Relaxed surfaces of WB4 (P63/mmc)

Miller indices refer to the conventional cell with roughly a = 3.0 Å, c = 11.0 Å. A slab's termination, or an adsorbate's site, needn't be the most stable one. Unless it was free, the lattice is the bulk crystal's, which may come from another functional.

A (10-10) slab (40 B and 10 W atoms), relaxed in r2SCAN:
50
Lattice="2.9504 0 0 0 10.9526 0 0 0 25.8123" pbc="T T F"
B 1.475 0.49 7.45
B 1.475 4.986 7.45
W 1.475 2.738 7.485
B 1.475 6.633 7.46
B 1.475 9.796 7.46
B 0 1.231 8.185
B 0 4.245 8.185
B 0 5.954 8.206
W 0 8.214 8.179
B 0 10.475 8.206
B 0 0.488 9.95
W 0 2.738 9.917
B 0 4.988 9.95
B 0 6.695 9.902
B 0 9.734 9.902
W 1.475 8.214 10.741
B 1.475 1.216 10.795
B 1.475 4.26 10.795
B 1.475 5.973 10.769
B 1.475 10.456 10.769
B 1.475 0.504 12.499
W 1.475 2.738 12.5
B 1.475 4.972 12.499
B 1.475 6.696 12.46
B 1.475 9.733 12.46
B 0 5.98 13.313
W 0 8.214 13.313
B 0 10.449 13.313
B 0 1.219 13.352
B 0 4.257 13.352
B 0 0.497 15.044
B 0 4.979 15.044
B 0 6.693 15.017
B 0 9.736 15.017
W 0 2.738 15.071
B 1.475 1.219 15.911
B 1.475 4.258 15.911
B 1.475 5.964 15.862
W 1.475 8.214 15.896
B 1.475 10.464 15.862
B 1.475 0.478 17.606
W 1.475 2.738 17.634
B 1.475 4.998 17.606
B 1.475 6.708 17.627
B 1.475 9.721 17.627
W 0 8.214 18.327
B 0 1.157 18.353
B 0 4.32 18.353
B 0 5.967 18.363
B 0 10.462 18.363

A (10-11) slab (40 B and 10 W atoms), relaxed in r2SCAN:
50
Lattice="2.9504 0 0 1.4752 11.2467 0 0 0 27.4576" pbc="T T F"
B 1.475 6.006 7.884
B 2.95 5.295 8.138
B 1.475 9.282 8.155
B 1.475 10.903 8.495
W 2.95 7.565 8.569
W 2.95 1.809 9.02
B 2.95 9.766 9.024
B 1.475 0.205 9.401
B 2.95 4.054 9.437
B 2.95 5.702 9.899
B 1.475 3.182 10.038
B 2.95 8.691 10.542
B 1.475 4.806 10.585
B 2.95 10.348 10.949
W 1.475 7.022 11.047
W 1.475 1.308 11.406
B 1.475 9.21 11.543
B 1.475 3.5 11.938
B 1.475 10.875 11.932
B 1.475 5.152 12.373
B 2.95 2.601 12.592
B 2.95 4.26 13.035
B 1.475 8.119 13.039
B 1.475 9.794 13.436
W 2.95 6.447 13.536
W 2.95 0.736 13.922
B 2.95 8.636 14.022
B 2.95 2.923 14.423
B 2.95 10.311 14.419
B 2.95 4.582 14.866
B 1.475 2.031 15.084
B 1.475 3.683 15.519
B 2.95 7.555 15.526
B 2.95 9.219 15.915
W 1.475 5.875 16.051
W 1.475 0.161 16.411
B 1.475 8.081 16.509
B 1.475 2.377 16.872
B 1.475 9.738 16.916
B 1.475 4.001 17.42
B 2.95 1.481 17.558
B 2.95 3.129 18.021
B 1.475 6.978 18.057
W 2.95 5.374 18.438
B 1.475 8.664 18.434
W 1.475 10.865 18.888
B 2.95 7.526 18.962
B 2.95 1.888 19.319
B 2.95 9.148 19.303
B 1.475 1.177 19.574

A (20-21) slab (72 B and 18 W atoms), relaxed in r2SCAN:
90
Lattice="2.9504 0 0 1.4752 22.0536 0 0 0 26.7245" pbc="T T F"
B 1.475 9.587 7.809
B 1.475 6.295 7.918
B 1.475 11.234 7.991
B 2.951 5.618 8.251
W 1.475 13.457 8.287
W 2.951 7.927 8.417
B 1.475 15.706 8.513
B 2.95 10.165 8.622
B 1.475 17.342 8.729
B 2.95 11.881 8.822
B 2.95 14.885 9.148
B 1.475 20.481 9.102
B 2.95 0.071 9.256
B 2.95 16.577 9.394
W 2.951 2.275 9.525
W 2.95 18.825 9.632
B 2.95 4.541 9.693
B 2.95 6.226 9.948
B 2.95 21.072 9.909
B 1.475 0.723 10.076
B 2.95 9.264 10.248
B 1.475 3.738 10.393
B 2.95 10.955 10.476
B 1.475 5.413 10.735
W 2.95 13.191 10.701
W 1.475 7.665 10.938
B 2.95 15.428 10.987
B 1.475 9.889 11.187
B 2.95 17.125 11.167
B 1.475 11.582 11.399
B 2.95 20.145 11.512
B 1.475 14.609 11.736
B 2.95 21.838 11.751
B 1.475 16.309 11.941
W 1.475 2.03 11.96
B 1.475 4.264 12.242
W 1.475 18.542 12.179
B 1.475 20.77 12.449
B 1.476 5.955 12.463
B 2.95 0.417 12.668
B 1.475 8.974 12.793
B 2.95 3.441 13
B 1.475 10.68 13.011
B 2.951 5.143 13.221
W 1.475 12.908 13.255
W 2.951 7.37 13.469
B 1.475 15.135 13.503
B 2.951 9.598 13.714
B 1.475 16.837 13.724
B 2.95 11.303 13.932
B 1.475 19.86 14.056
B 2.95 14.322 14.261
B 1.475 21.561 14.275
W 2.951 1.735 14.545
B 2.95 16.013 14.483
B 2.951 3.968 14.784
W 2.951 18.247 14.765
B 2.951 5.668 14.988
B 2.951 20.493 14.974
B 1.476 0.132 15.212
B 2.951 8.696 15.325
B 2.951 10.389 15.537
B 1.475 3.153 15.557
B 1.476 4.849 15.737
W 2.951 12.612 15.786
W 1.476 7.087 16.023
B 2.95 14.864 15.989
B 1.476 9.322 16.249
B 2.95 16.539 16.331
B 1.475 11.013 16.476
B 2.95 19.554 16.649
B 1.475 14.051 16.776
B 2.951 21.259 16.815
B 1.475 15.737 17.032
W 1.475 1.452 17.093
W 1.475 18.002 17.199
B 1.475 3.7 17.331
B 1.475 20.207 17.468
B 1.476 5.393 17.577
B 1.475 21.85 17.623
B 1.476 8.396 17.903
B 2.95 2.936 17.995
B 1.475 10.112 18.102
B 2.951 4.572 18.211
W 1.475 12.35 18.308
W 2.951 6.82 18.438
B 1.475 14.659 18.473
B 2.951 9.044 18.734
B 2.95 13.982 18.806
B 2.95 10.69 18.916

A (10-12) slab (40 B and 10 W atoms), relaxed in r2SCAN with the first 20 atoms held:
50
Lattice="2.9504 0 0 0 12.0861 0 0 0 26.3621" pbc="T T F"
B 1.475 8.461 11.274
W 0 6.724 11.403
B 0 3.067 11.577
B 1.475 2.058 12.046
B 1.475 10.02 12.001
B 0 4.626 12.304
B 0 8.75 12.349
B 1.475 3.617 12.773
W 1.475 12.047 12.947
B 0 10.309 13.076
B 0 7.381 13.589
W 1.475 5.643 13.718
B 1.475 1.987 13.892
B 0 8.94 14.317
B 0 0.978 14.361
B 1.475 3.546 14.619
B 1.475 7.67 14.664
B 0 2.536 15.088
W 0 10.966 15.262
B 1.475 9.229 15.391
B 1.475 11.869 7.677
B 0 10.9 7.879
B 0 6.36 8.14
B 0 0.449 8.169
B 1.475 5.63 8.214
W 1.475 2.08 8.427
B 0 9.51 8.853
W 1.475 7.748 9.132
B 1.475 4.153 9.226
B 0 3.175 9.678
B 0 10.987 9.726
B 1.475 5.659 10.009
B 1.475 9.788 10.008
B 0 4.661 10.505
W 0 1.068 10.592
B 1.475 11.359 10.73
B 1.475 6.331 15.903
W 0 4.57 16.053
B 0 0.966 16.17
B 1.475 12.047 16.667
B 1.475 7.83 16.755
B 0 2.471 17.005
B 0 6.619 17.049
B 1.475 1.49 17.448
W 1.475 9.937 17.562
B 0 8.211 17.661
B 0 5.258 18.187
W 1.475 3.582 18.274
B 1.475 12.077 18.462
B 0 11.339 18.577
